Relaxed structures from a DFT study of the reaction CoCp(CO)2 → Co(C5H5)(CO)* + CO* (dissociative adsorption) on bare Ir(111)

They can include metastable forms and reference structures, such as a clean host or a free molecule. Learned potentials proposed many of the starting structures, and made any amorphous part.

A slab (C7CoH5Ir64O2), relaxed in r2SCAN+rVV10 with the first 32 atoms held:
79
Lattice="10.8437 0 0 -5.4218 9.3909 0 0 0 27.5" pbc="T T F"
Ir 0 1.565 6
Ir 2.711 1.565 6
Ir 5.422 1.565 6
Ir 8.133 1.565 6
Ir -1.355 3.913 6
Ir 1.355 3.913 6
Ir 4.066 3.913 6
Ir 6.777 3.913 6
Ir -2.711 6.261 6
Ir 0 6.261 6
Ir 2.711 6.261 6
Ir 5.422 6.261 6
Ir -4.066 8.608 6
Ir -1.355 8.608 6
Ir 1.355 8.608 6
Ir 4.066 8.608 6
Ir 1.355 0.783 8.213
Ir 4.066 0.783 8.213
Ir 6.777 0.783 8.213
Ir 9.488 0.783 8.213
Ir 0 3.13 8.213
Ir 2.711 3.13 8.213
Ir 5.422 3.13 8.213
Ir 8.133 3.13 8.213
Ir -1.356 5.478 8.213
Ir 1.355 5.478 8.213
Ir 4.066 5.478 8.213
Ir 6.777 5.478 8.213
Ir -2.711 7.826 8.213
Ir 0 7.826 8.213
Ir 2.711 7.826 8.213
Ir 5.422 7.826 8.213
Ir 0 0.014 10.386
Ir 2.707 0.021 10.392
Ir 5.418 0.015 10.386
Ir 8.131 0.007 10.382
Ir -1.352 2.356 10.387
Ir 1.365 2.359 10.403
Ir 4.054 2.358 10.404
Ir 6.77 2.356 10.387
Ir -2.713 4.699 10.393
Ir 0.025 4.683 10.429
Ir 2.709 4.693 10.402
Ir 5.391 4.684 10.428
Ir -1.356 7.046 10.381
Ir 1.354 7.038 10.386
Ir 4.063 7.038 10.386
Ir 6.773 7.046 10.381
Ir 2.711 6.32 12.55
Ir -0.03 1.557 12.563
Ir 2.711 1.572 12.578
Ir 5.453 1.557 12.564
Ir 8.134 1.568 12.568
Ir -1.381 3.919 12.567
Ir 6.803 3.919 12.566
Ir -2.71 6.278 12.564
Ir -0.018 6.302 12.557
Ir 5.441 6.303 12.558
Ir -4.061 8.619 12.552
Ir -1.361 8.62 12.551
Ir 1.355 8.618 12.561
Ir 4.066 8.618 12.562
Ir 1.309 3.935 12.812
Ir 4.114 3.936 12.813
C 1.299 4.363 14.665
C 4.13 4.358 14.666
Co 2.711 2.852 14.762
H 1.347 0.334 15.234
H 4.044 0.316 15.228
O 0.906 5.015 15.555
O 4.528 5.004 15.559
C 1.991 1.074 15.688
C 3.413 1.065 15.684
C 1.566 2.232 16.393
C 3.857 2.217 16.386
H 0.541 2.537 16.537
H 4.887 2.51 16.523
C 2.717 2.942 16.83
H 2.725 3.887 17.35

A slab (C7CoH5Ir64O2), relaxed in r2SCAN+rVV10 with the first 32 atoms held:
79
Lattice="10.8437 0 0 -5.4218 9.3909 0 0 0 27.5" pbc="T T F"
Ir 0 1.565 6
Ir 2.711 1.565 6
Ir 5.422 1.565 6
Ir 8.133 1.565 6
Ir -1.355 3.913 6
Ir 1.355 3.913 6
Ir 4.066 3.913 6
Ir 6.777 3.913 6
Ir -2.711 6.261 6
Ir 0 6.261 6
Ir 2.711 6.261 6
Ir 5.422 6.261 6
Ir -4.066 8.608 6
Ir -1.355 8.608 6
Ir 1.355 8.608 6
Ir 4.066 8.608 6
Ir 1.355 0.783 8.213
Ir 4.066 0.783 8.213
Ir 6.777 0.783 8.213
Ir 9.488 0.783 8.213
Ir 0 3.13 8.213
Ir 2.711 3.13 8.213
Ir 5.422 3.13 8.213
Ir 8.133 3.13 8.213
Ir -1.356 5.478 8.213
Ir 1.355 5.478 8.213
Ir 4.066 5.478 8.213
Ir 6.777 5.478 8.213
Ir -2.711 7.826 8.213
Ir 0 7.826 8.213
Ir 2.711 7.826 8.213
Ir 5.422 7.826 8.213
Ir 2.704 0.021 10.389
Ir 10.838 0.002 10.388
Ir 6.77 2.35 10.378
Ir -1.352 2.353 10.384
Ir 1.352 2.374 10.411
Ir 4.05 2.367 10.395
Ir -2.711 4.697 10.381
Ir 0.015 4.695 10.407
Ir 5.404 4.705 10.385
Ir -1.352 7.04 10.385
Ir 1.361 7.03 10.404
Ir 4.044 7.034 10.405
Ir 6.759 7.04 10.385
Ir -0.001 9.388 10.383
Ir 2.706 9.383 10.385
Ir 2.702 4.711 10.451
Ir -0.024 1.534 12.557
Ir 2.715 1.53 12.57
Ir 5.43 1.554 12.553
Ir 8.121 1.569 12.563
Ir -1.406 3.908 12.557
Ir 4.106 3.891 12.568
Ir 6.778 3.909 12.55
Ir -2.719 6.267 12.56
Ir -0.053 6.288 12.559
Ir 5.453 6.271 12.563
Ir -4.066 8.604 12.565
Ir -1.366 8.607 12.561
Ir 1.337 8.637 12.562
Ir 4.074 8.631 12.558
Ir 1.311 3.893 12.856
Ir 2.715 6.277 12.908
C 0.693 3.925 14.592
C 2.469 6.907 14.609
Co 3.167 4.193 14.703
H 5.884 4.016 15.339
H 4.364 1.785 15.43
O 0.109 3.948 15.593
O 2.284 7.354 15.659
C 4.091 2.759 15.81
C 4.893 3.936 15.76
C 4.128 5.001 16.315
C 2.846 3.106 16.417
H 4.44 6.033 16.366
H 2.011 2.436 16.553
C 2.869 4.487 16.739
H 2.058 5.058 17.163

A slab (C7CoH5Ir64O2), relaxed in r2SCAN+rVV10 with the first 32 atoms held:
79
Lattice="10.8437 0 0 -5.4218 9.3909 0 0 0 27.5" pbc="T T F"
Ir 0 1.565 6
Ir 2.711 1.565 6
Ir 5.422 1.565 6
Ir 8.133 1.565 6
Ir -1.355 3.913 6
Ir 1.355 3.913 6
Ir 4.066 3.913 6
Ir 6.777 3.913 6
Ir -2.711 6.261 6
Ir 0 6.261 6
Ir 2.711 6.261 6
Ir 5.422 6.261 6
Ir -4.066 8.608 6
Ir -1.355 8.608 6
Ir 1.355 8.608 6
Ir 4.066 8.608 6
Ir 1.355 0.783 8.213
Ir 4.066 0.783 8.213
Ir 6.777 0.783 8.213
Ir 9.488 0.783 8.213
Ir 0 3.13 8.213
Ir 2.711 3.13 8.213
Ir 5.422 3.13 8.213
Ir 8.133 3.13 8.213
Ir -1.356 5.478 8.213
Ir 1.355 5.478 8.213
Ir 4.066 5.478 8.213
Ir 6.777 5.478 8.213
Ir -2.711 7.826 8.213
Ir 0 7.826 8.213
Ir 2.711 7.826 8.213
Ir 5.422 7.826 8.213
Ir 0.003 0.009 10.382
Ir 2.711 0.015 10.403
Ir 8.126 0.005 10.389
Ir 4.053 2.341 10.434
Ir -1.35 2.352 10.388
Ir 1.358 2.35 10.405
Ir 6.76 2.352 10.4
Ir -2.698 4.705 10.366
Ir 0.004 4.693 10.394
Ir 2.702 4.695 10.377
Ir 5.415 4.682 10.403
Ir -4.066 7.045 10.386
Ir -1.357 7.043 10.392
Ir 1.351 7.036 10.39
Ir 4.06 7.039 10.385
Ir -0.009 9.389 10.375
Ir -0.032 1.525 12.555
Ir 5.428 1.563 12.638
Ir 8.143 1.558 12.566
Ir -1.392 3.896 12.626
Ir 1.385 3.922 12.624
Ir 4.079 3.919 12.634
Ir 6.79 3.932 12.596
Ir -2.744 6.271 12.55
Ir -0.004 6.299 12.643
Ir 2.744 6.274 12.557
Ir 5.417 6.284 12.565
Ir -4.089 8.581 12.559
Ir -1.331 8.603 12.561
Ir 1.351 8.613 12.562
Ir 4.058 8.602 12.565
Ir 2.684 1.544 12.81
C -0.023 4.713 13.997
Co 5.593 3.148 14.509
C 2.448 1.427 14.615
O -0.017 4.676 15.188
O 2.264 1.334 15.749
H 7.762 4.35 15.791
H 7.428 1.691 16.02
C 6.826 3.845 15.98
H 5.334 5.511 15.974
C 6.65 2.435 16.105
C 5.544 4.457 16.081
C 5.26 2.177 16.284
C 4.575 3.425 16.263
H 3.508 3.568 16.332
H 4.804 1.203 16.371

A slab (C7CoH5Ir64O2, net moment 1.2 μB), relaxed in r2SCAN+rVV10 with the first 32 atoms held:
79
Lattice="10.8437 0 0 -5.4218 9.3909 0 0 0 27.5" pbc="T T F"
Ir 0 1.565 6
Ir 2.711 1.565 6
Ir 5.422 1.565 6
Ir 8.133 1.565 6
Ir -1.355 3.913 6
Ir 1.355 3.913 6
Ir 4.066 3.913 6
Ir 6.777 3.913 6
Ir -2.711 6.261 6
Ir 0 6.261 6
Ir 2.711 6.261 6
Ir 5.422 6.261 6
Ir -4.066 8.608 6
Ir -1.355 8.608 6
Ir 1.355 8.608 6
Ir 4.066 8.608 6
Ir 1.355 0.783 8.213
Ir 4.066 0.783 8.213
Ir 6.777 0.783 8.213
Ir 9.488 0.783 8.213
Ir 0 3.13 8.213
Ir 2.711 3.13 8.213
Ir 5.422 3.13 8.213
Ir 8.133 3.13 8.213
Ir -1.356 5.478 8.213
Ir 1.355 5.478 8.213
Ir 4.066 5.478 8.213
Ir 6.777 5.478 8.213
Ir -2.711 7.826 8.213
Ir 0 7.826 8.213
Ir 2.711 7.826 8.213
Ir 5.422 7.826 8.213
Ir 0.003 0.009 10.383
Ir 2.711 0.016 10.403
Ir 5.412 0 10.378
Ir 8.128 0.003 10.387
Ir 1.358 2.349 10.406
Ir 4.05 2.341 10.431
Ir -1.348 2.351 10.388
Ir 6.762 2.351 10.398
Ir -2.706 4.701 10.38
Ir 0.003 4.693 10.392
Ir 2.699 4.696 10.378
Ir 5.413 4.683 10.4
Ir -4.067 7.046 10.387
Ir -1.359 7.042 10.391
Ir 1.352 7.036 10.388
Ir 4.061 7.039 10.384
Ir -0.028 1.524 12.555
Ir 5.444 1.554 12.623
Ir 8.146 1.558 12.565
Ir -1.388 3.896 12.629
Ir 1.386 3.922 12.624
Ir 4.07 3.933 12.62
Ir 6.794 3.922 12.593
Ir -2.741 6.276 12.553
Ir -0.001 6.299 12.641
Ir 2.743 6.276 12.557
Ir 5.421 6.281 12.565
Ir -4.086 8.585 12.559
Ir -1.332 8.6 12.562
Ir 1.353 8.61 12.562
Ir 4.06 8.602 12.563
Ir 2.693 1.546 12.823
C -0.022 4.711 13.997
Co 5.488 3.164 14.508
C 2.478 1.443 14.632
O -0.014 4.681 15.189
H 7.776 4.444 15.711
O 2.315 1.363 15.769
C 6.85 3.939 15.942
H 7.463 1.793 16.019
H 5.352 5.596 15.96
C 6.685 2.535 16.117
C 5.57 4.546 16.086
C 5.312 2.277 16.382
C 4.618 3.524 16.362
H 4.871 1.305 16.54
H 3.558 3.668 16.502

A slab (C7CoH5Ir64O2), relaxed in r2SCAN+rVV10 with the first 32 atoms held:
79
Lattice="10.8437 0 0 -5.4218 9.3909 0 0 0 27.5" pbc="T T F"
Ir 0 1.565 6
Ir 2.711 1.565 6
Ir 5.422 1.565 6
Ir 8.133 1.565 6
Ir -1.355 3.913 6
Ir 1.355 3.913 6
Ir 4.066 3.913 6
Ir 6.777 3.913 6
Ir -2.711 6.261 6
Ir 0 6.261 6
Ir 2.711 6.261 6
Ir 5.422 6.261 6
Ir -4.066 8.608 6
Ir -1.355 8.608 6
Ir 1.355 8.608 6
Ir 4.066 8.608 6
Ir 1.355 0.783 8.213
Ir 4.066 0.783 8.213
Ir 6.777 0.783 8.213
Ir 9.488 0.783 8.213
Ir 0 3.13 8.213
Ir 2.711 3.13 8.213
Ir 5.422 3.13 8.213
Ir 8.133 3.13 8.213
Ir -1.356 5.478 8.213
Ir 1.355 5.478 8.213
Ir 4.066 5.478 8.213
Ir 6.777 5.478 8.213
Ir -2.711 7.826 8.213
Ir 0 7.826 8.213
Ir 2.711 7.826 8.213
Ir 5.422 7.826 8.213
Ir -0.005 0.009 10.389
Ir 2.708 0.026 10.421
Ir -1.35 2.347 10.377
Ir 6.77 2.347 10.389
Ir 1.357 2.356 10.41
Ir 4.061 2.354 10.395
Ir -2.705 4.694 10.389
Ir -0.003 4.692 10.402
Ir 2.702 4.681 10.408
Ir 5.42 4.694 10.381
Ir -4.064 7.044 10.384
Ir -1.356 7.036 10.394
Ir 1.355 7.036 10.381
Ir 4.052 7.042 10.388
Ir -0.01 9.388 10.39
Ir 2.704 9.39 10.39
Ir 5.449 1.544 12.565
Ir -0.043 1.551 12.559
Ir 8.13 1.576 12.561
Ir 1.397 3.896 12.626
Ir 4.071 3.911 12.594
Ir 6.754 3.901 12.56
Ir 5.407 6.249 12.554
Ir -2.765 6.279 12.572
Ir 2.704 6.285 12.562
Ir -4.1 8.58 12.556
Ir -1.344 8.601 12.564
Ir 1.341 8.593 12.567
Ir 4.058 8.606 12.567
Ir -1.379 3.897 12.669
Ir -0.003 6.262 12.675
Ir 2.703 1.528 12.774
C -0.917 5.203 14.14
C 2.485 1.301 14.671
Co 2.862 3.258 14.653
H 3.433 6 15.177
O -1.036 5.261 15.315
O 2.27 0.542 15.539
C 3.277 5.038 15.646
H 5.338 4.164 15.675
C 4.291 4.071 15.921
H 1.066 4.998 15.988
C 2.026 4.516 16.086
C 3.665 2.96 16.535
C 2.262 3.237 16.64
H 4.15 2.042 16.831
H 1.515 2.563 17.027

A slab (C7CoH5Ir64O2), relaxed in r2SCAN+rVV10 with the first 32 atoms held:
79
Lattice="10.8437 0 0 -5.4218 9.3909 0 0 0 27.5" pbc="T T F"
Ir 0 1.565 6
Ir 2.711 1.565 6
Ir 5.422 1.565 6
Ir 8.133 1.565 6
Ir -1.355 3.913 6
Ir 1.355 3.913 6
Ir 4.066 3.913 6
Ir 6.777 3.913 6
Ir -2.711 6.261 6
Ir 0 6.261 6
Ir 2.711 6.261 6
Ir 5.422 6.261 6
Ir -4.066 8.608 6
Ir -1.355 8.608 6
Ir 1.355 8.608 6
Ir 4.066 8.608 6
Ir 1.355 0.783 8.213
Ir 4.066 0.783 8.213
Ir 6.777 0.783 8.213
Ir 9.488 0.783 8.213
Ir 0 3.13 8.213
Ir 2.711 3.13 8.213
Ir 5.422 3.13 8.213
Ir 8.133 3.13 8.213
Ir -1.356 5.478 8.213
Ir 1.355 5.478 8.213
Ir 4.066 5.478 8.213
Ir 6.777 5.478 8.213
Ir -2.711 7.826 8.213
Ir 0 7.826 8.213
Ir 2.711 7.826 8.213
Ir 5.422 7.826 8.213
Ir 0 0.008 10.384
Ir 2.709 0.025 10.419
Ir 5.414 0.002 10.39
Ir 6.765 2.343 10.39
Ir -1.347 2.352 10.383
Ir 1.356 2.356 10.416
Ir 4.061 2.359 10.393
Ir -2.709 4.698 10.385
Ir 0.001 4.691 10.395
Ir 2.698 4.685 10.408
Ir 5.418 4.69 10.383
Ir -4.066 7.045 10.382
Ir -1.36 7.037 10.392
Ir 1.351 7.033 10.384
Ir 4.056 7.038 10.384
Ir 2.705 9.388 10.385
Ir -0.05 1.517 12.554
Ir 5.436 1.548 12.57
Ir 8.124 1.564 12.562
Ir -1.393 3.889 12.63
Ir 4.058 3.914 12.578
Ir 6.778 3.905 12.557
Ir 5.415 6.246 12.55
Ir -2.748 6.267 12.56
Ir -0.004 6.284 12.634
Ir 2.732 6.299 12.562
Ir -4.09 8.569 12.554
Ir -1.345 8.586 12.566
Ir 1.347 8.601 12.568
Ir 4.061 8.599 12.562
Ir 1.384 3.912 12.732
Ir 2.696 1.519 12.756
C -0.051 4.697 14.035
C 2.19 1.435 14.644
Co 3.057 3.146 14.685
O -0.166 4.749 15.222
H 4.82 5.368 15.173
O 1.652 0.751 15.435
C 4.204 4.616 15.641
H 2.193 5.594 15.735
H 5.609 2.896 15.885
C 4.628 3.317 16.04
C 2.821 4.745 15.96
C 3.516 2.664 16.637
C 2.393 3.541 16.584
H 1.387 3.317 16.902
H 3.506 1.652 17.008

A slab (C7CoH5Ir64O2), relaxed in r2SCAN+rVV10 with the first 32 atoms held:
79
Lattice="10.8437 0 0 -5.4218 9.3909 0 0 0 27.5" pbc="T T F"
Ir 0 1.565 6
Ir 2.711 1.565 6
Ir 5.422 1.565 6
Ir 8.133 1.565 6
Ir -1.356 3.913 6
Ir 1.356 3.913 6
Ir 4.066 3.913 6
Ir 6.777 3.913 6
Ir -2.711 6.261 6
Ir 0 6.261 6
Ir 2.711 6.261 6
Ir 5.422 6.261 6
Ir -4.066 8.608 6
Ir -1.356 8.608 6
Ir 1.356 8.608 6
Ir 4.066 8.608 6
Ir 1.356 0.783 8.214
Ir 4.066 0.783 8.214
Ir 6.777 0.783 8.214
Ir 9.488 0.783 8.214
Ir 0 3.13 8.214
Ir 2.711 3.13 8.214
Ir 5.422 3.13 8.214
Ir 8.133 3.13 8.214
Ir -1.356 5.478 8.214
Ir 1.356 5.478 8.214
Ir 4.066 5.478 8.214
Ir 6.777 5.478 8.214
Ir -2.711 7.826 8.214
Ir 0 7.826 8.214
Ir 2.711 7.826 8.214
Ir 5.422 7.826 8.214
Ir 0.001 0.009 10.388
Ir 2.708 0.026 10.418
Ir 5.413 0.006 10.388
Ir 8.13 0 10.385
Ir 6.768 2.344 10.391
Ir -1.348 2.356 10.388
Ir 1.356 2.356 10.416
Ir 4.058 2.36 10.396
Ir 0.002 4.687 10.402
Ir 2.702 4.681 10.403
Ir 5.417 4.688 10.389
Ir 8.131 4.694 10.379
Ir -1.357 7.039 10.395
Ir 1.35 7.034 10.388
Ir 4.059 7.033 10.386
Ir 6.777 7.038 10.384
Ir -0.043 1.501 12.555
Ir 5.437 1.548 12.569
Ir 8.12 1.556 12.565
Ir 4.046 3.915 12.574
Ir 6.789 3.903 12.556
Ir 5.418 6.241 12.553
Ir -2.725 6.252 12.561
Ir 0.002 6.298 12.571
Ir 2.708 6.285 12.563
Ir -4.087 8.563 12.556
Ir -1.349 8.587 12.563
Ir 1.357 8.607 12.567
Ir 4.06 8.589 12.563
Ir -1.371 3.901 12.664
Ir 2.705 1.511 12.769
Ir 1.367 3.922 12.807
C -0.08 3.996 14.214
C 2.295 1.374 14.663
Co 3.108 3.136 14.697
H 4.604 5.536 15.184
O -0.197 4.055 15.387
O 1.824 0.674 15.481
H 5.748 3.159 15.719
C 4.124 4.693 15.656
H 2.02 5.401 15.925
C 4.734 3.442 15.959
C 2.762 4.632 16.072
C 3.755 2.625 16.587
C 2.534 3.359 16.659
H 3.896 1.603 16.901
H 1.589 2.994 17.03
